Relaxed structures: Pm-3n Mo3Si(111) on P63mc InN(10-10)

1 cell of Mo3Si(111) on 2 of InN(10-10), with [1-10] along [1-21-3]; the film is strained by +2.5% and −4.3% in the plane and +0.9% along its normal. The learned potential PET-MAD placed the film on the substrate, for up to three pairs of terminations. DFT then relaxed up to 6 Å on each side of the interface, with the rest of the substrate held and the rest of the film rigid, and the same atoms of each slab alone.

The interface (32 In, 27 Mo, 32 N and 9 Si atoms), relaxed in r2SCAN+rVV10:
100
Lattice="3.5404 5.723 0 -3.5404 5.723 0 0 0 50.4" pbc="T T F"
N -1.771 3.538 7.162
N 1.769 3.538 7.162
In -1.772 5.551 7.45
In 1.768 5.551 7.45
In 0 2.881 8.092
In 0 8.604 8.092
N -0.002 0.724 8.176
N -0.002 6.447 8.176
N -0.001 3.559 10.21
N -0.001 9.282 10.21
In -0.001 5.714 10.278
In -0.001 11.437 10.278
In -1.771 2.888 11.227
In 1.77 2.888 11.227
N -1.772 6.438 11.238
N 1.769 6.438 11.238
N -1.77 3.566 13.283
N 1.77 3.566 13.283
In -1.77 5.734 13.283
In 1.77 5.734 13.283
N 0 0.705 14.305
In 0 2.872 14.305
N 0 6.428 14.305
In 0 8.595 14.305
In 0 0.011 16.349
N 0 3.566 16.349
In 0 5.734 16.349
N 0 9.289 16.349
In -1.77 2.872 17.371
In 1.77 2.872 17.371
N -1.77 6.428 17.371
N 1.77 6.428 17.371
N -1.77 3.566 19.415
N 1.77 3.566 19.415
In -1.77 5.734 19.415
In 1.77 5.734 19.415
N 0 0.705 20.437
In 0 2.872 20.437
N 0 6.428 20.437
In 0 8.595 20.437
In 0 0.011 22.481
N 0 3.566 22.481
In 0 5.734 22.481
N 0 9.289 22.481
In -1.77 2.872 23.503
In 1.77 2.872 23.503
N -1.77 6.428 23.503
N 1.77 6.428 23.503
In -1.744 5.719 25.526
In 1.785 5.711 25.505
N 1.772 3.547 25.567
N -1.803 3.555 25.575
N 0.015 0.686 26.524
In -0.018 2.849 26.546
N 0.034 6.427 26.537
In -0.021 8.577 26.627
In 0.176 5.719 28.54
In 0.003 11.37 28.504
N -0.011 3.583 28.559
N -0.134 9.241 28.767
N -1.675 6.264 29.446
N 1.883 6.648 29.498
In 1.526 2.73 29.764
In -1.749 3.183 29.782
Mo -1.84 5.856 31.339
Mo 2.388 6.531 31.347
Mo -0.425 9.75 31.553
Si 0.105 7.319 32.297
Mo 0.89 2.061 32.774
Mo -1.589 3.616 32.767
Mo 1.037 4.859 32.838
Si 0.128 11.164 33.611
Mo 1.894 7.356 34.246
Mo -0.762 5.865 34.268
Mo -0.797 8.737 34.255
Si 0.105 3.476 34.947
Mo 1.849 5.397 35.653
Mo -2.552 6.831 35.681
Mo 0.982 9.678 35.688
Si 0.101 7.293 36.386
Mo -0.781 2.049 37.093
Mo 1.879 3.477 37.089
Mo -0.781 4.905 37.087
Si 0.1 11.108 37.8
Mo 0.988 5.839 38.511
Mo -1.687 7.266 38.512
Mo 0.975 8.709 38.505
Si 0.099 3.451 39.224
Mo -1.672 5.326 39.913
Mo 2.765 6.779 39.913
Mo -0.786 9.653 39.91
Si 0.092 7.255 40.599
Mo 1.056 2.02 41.357
Mo -1.682 3.348 41.386
Mo 0.93 4.909 41.358
Si 0.105 11.046 41.986
Mo -0.898 5.855 42.649
Mo 1.855 7.083 42.68
Mo -0.684 8.681 42.66
Si 0.092 3.396 43.298

The strained slab of Pm-3n Mo3Si(111) alone (27 Mo and 9 Si atoms), relaxed in r2SCAN+rVV10:
36
Lattice="3.5404 5.723 0 -3.5404 5.723 0 0 0 25.6" pbc="T T F"
Mo -1.798 5.648 6.871
Mo 2.56 6.702 6.927
Mo -0.467 9.803 6.875
Si 0.096 7.338 7.53
Mo 0.89 2.028 8.158
Mo -1.608 3.614 8.153
Mo 1.064 4.849 8.167
Si 0.105 11.145 9.005
Mo -0.717 5.874 9.633
Mo 1.837 7.357 9.626
Mo -0.79 8.708 9.622
Si 0.111 3.478 10.299
Mo 1.852 5.405 11.03
Mo -2.537 6.825 11.028
Mo 0.983 9.676 11.047
Si 0.103 7.293 11.764
Mo 1.89 3.472 12.449
Mo -0.771 4.9 12.447
Mo -0.771 2.044 12.453
Si 0.11 11.103 13.16
Mo 0.998 5.834 13.871
Mo -1.677 7.261 13.872
Mo 0.985 8.704 13.865
Si 0.11 3.446 14.585
Mo -1.662 5.321 15.273
Mo 2.775 6.774 15.273
Mo -0.776 9.648 15.27
Si 0.103 7.25 15.959
Mo 1.066 2.015 16.717
Mo -1.671 3.343 16.746
Mo 0.94 4.904 16.719
Si 0.116 11.041 17.346
Mo -0.888 5.849 18.009
Mo 1.865 7.078 18.04
Mo -0.674 8.676 18.02
Si 0.102 3.391 18.658

The interface (32 In, 27 Mo, 32 N and 9 Si atoms), relaxed in r2SCAN+rVV10:
100
Lattice="3.5404 5.723 0 -3.5404 5.723 0 0 0 50.4" pbc="T T F"
N -1.771 3.538 7.271
N 1.769 3.538 7.271
In -1.772 5.551 7.559
In 1.768 5.551 7.559
In 0 2.881 8.201
In 0 8.604 8.201
N -0.002 0.724 8.285
N -0.002 6.447 8.285
N -0.001 3.559 10.319
N -0.001 9.282 10.319
In -0.001 5.714 10.387
In -0.001 11.437 10.387
In -1.771 2.888 11.336
In 1.77 2.888 11.336
N -1.772 6.438 11.347
N 1.769 6.438 11.347
N -1.77 3.566 13.392
N 1.77 3.566 13.392
In -1.77 5.734 13.392
In 1.77 5.734 13.392
N 0 0.705 14.414
In 0 2.872 14.414
N 0 6.428 14.414
In 0 8.595 14.414
In 0 0.011 16.458
N 0 3.566 16.458
In 0 5.734 16.458
N 0 9.289 16.458
In -1.77 2.872 17.48
In 1.77 2.872 17.48
N -1.77 6.428 17.48
N 1.77 6.428 17.48
N -1.77 3.566 19.524
N 1.77 3.566 19.524
In -1.77 5.734 19.524
In 1.77 5.734 19.524
N 0 0.705 20.546
In 0 2.872 20.546
N 0 6.428 20.546
In 0 8.595 20.546
In 0 0.011 22.59
N 0 3.566 22.59
In 0 5.734 22.59
N 0 9.289 22.59
In -1.77 2.872 23.612
In 1.77 2.872 23.612
N -1.77 6.428 23.612
N 1.77 6.428 23.612
N -1.769 3.57 25.644
In -1.778 5.733 25.646
N 1.761 3.569 25.656
In 1.758 5.732 25.655
In 0.004 8.57 26.623
N -0.003 0.723 26.674
In -0.011 2.889 26.674
N -0.02 6.406 26.722
N 0.044 9.278 28.634
N -0.002 3.594 28.722
In 3.526 5.704 28.676
In -0.035 5.754 28.779
In 1.833 2.993 29.733
N 1.79 6.449 29.707
In -1.731 2.989 29.842
N -1.865 6.36 29.878
Si 1.806 6.175 31.446
Mo -2.062 6.668 31.791
Mo 0.153 8.43 32.104
Mo 0.992 3.759 32.249
Si -1.544 4.336 32.836
Mo -0.581 1.856 33.344
Mo 2.816 4.805 33.449
Mo 0.162 6.335 33.379
Si -1.591 8.13 34.21
Mo 0.163 4.366 34.908
Mo -2.432 5.749 34.871
Mo 1.135 8.597 34.857
Si 1.968 6.23 35.54
Mo 0.205 2.409 36.272
Mo -0.684 6.694 36.306
Mo -0.68 9.561 36.268
Si -1.562 4.297 36.999
Mo 0.217 0.482 37.71
Mo 1.097 4.778 37.714
Mo 1.097 7.634 37.708
Si -1.563 8.104 38.405
Mo -0.673 2.837 39.123
Mo -0.682 5.718 39.119
Mo 0.183 9.997 39.129
Si 1.973 6.18 39.845
Mo 1.126 3.784 40.542
Mo -2.46 6.668 40.54
Mo 0.193 8.044 40.543
Si -1.567 4.251 41.134
Mo -0.768 1.903 41.965
Mo 2.935 4.78 41.959
Mo 0.21 6.059 41.991
Si -1.561 8.051 42.64
Mo 0.098 3.98 43.208
Mo -2.195 5.646 43.216
Mo 0.897 8.704 43.192

The strained slab of Pm-3n Mo3Si(111) alone (27 Mo and 9 Si atoms), relaxed in r2SCAN+rVV10:
36
Lattice="3.5404 5.723 0 -3.5404 5.723 0 0 0 25.6" pbc="T T F"
Si 1.949 6.239 6.927
Mo 0.156 8.31 7.536
Mo 0.957 3.797 7.561
Mo -2.349 6.697 7.568
Si -1.571 4.331 8.248
Mo 0.181 6.337 8.841
Mo -0.621 1.903 8.862
Mo 2.75 4.744 8.88
Si -1.588 8.128 9.623
Mo 0.173 4.335 10.314
Mo -2.466 5.731 10.321
Mo 1.086 8.616 10.328
Si 1.96 6.215 10.981
Mo 0.173 2.403 11.716
Mo -0.702 6.68 11.727
Mo -0.698 9.551 11.72
Si -1.585 4.289 12.443
Mo 0.194 0.474 13.153
Mo 1.075 4.769 13.157
Mo 1.074 7.626 13.151
Si -1.586 8.096 13.848
Mo -0.696 2.829 14.567
Mo -0.705 5.71 14.562
Mo 0.16 9.989 14.572
Si 1.95 6.171 15.289
Mo 1.103 3.776 15.986
Mo -2.483 6.66 15.983
Mo 0.171 8.036 15.987
Si -1.59 4.242 16.578
Mo -0.791 1.894 17.408
Mo 2.912 4.772 17.403
Mo 0.187 6.051 17.434
Si -1.583 8.043 18.083
Mo 0.874 8.695 18.635
Mo 0.075 3.972 18.652
Mo -2.218 5.638 18.659
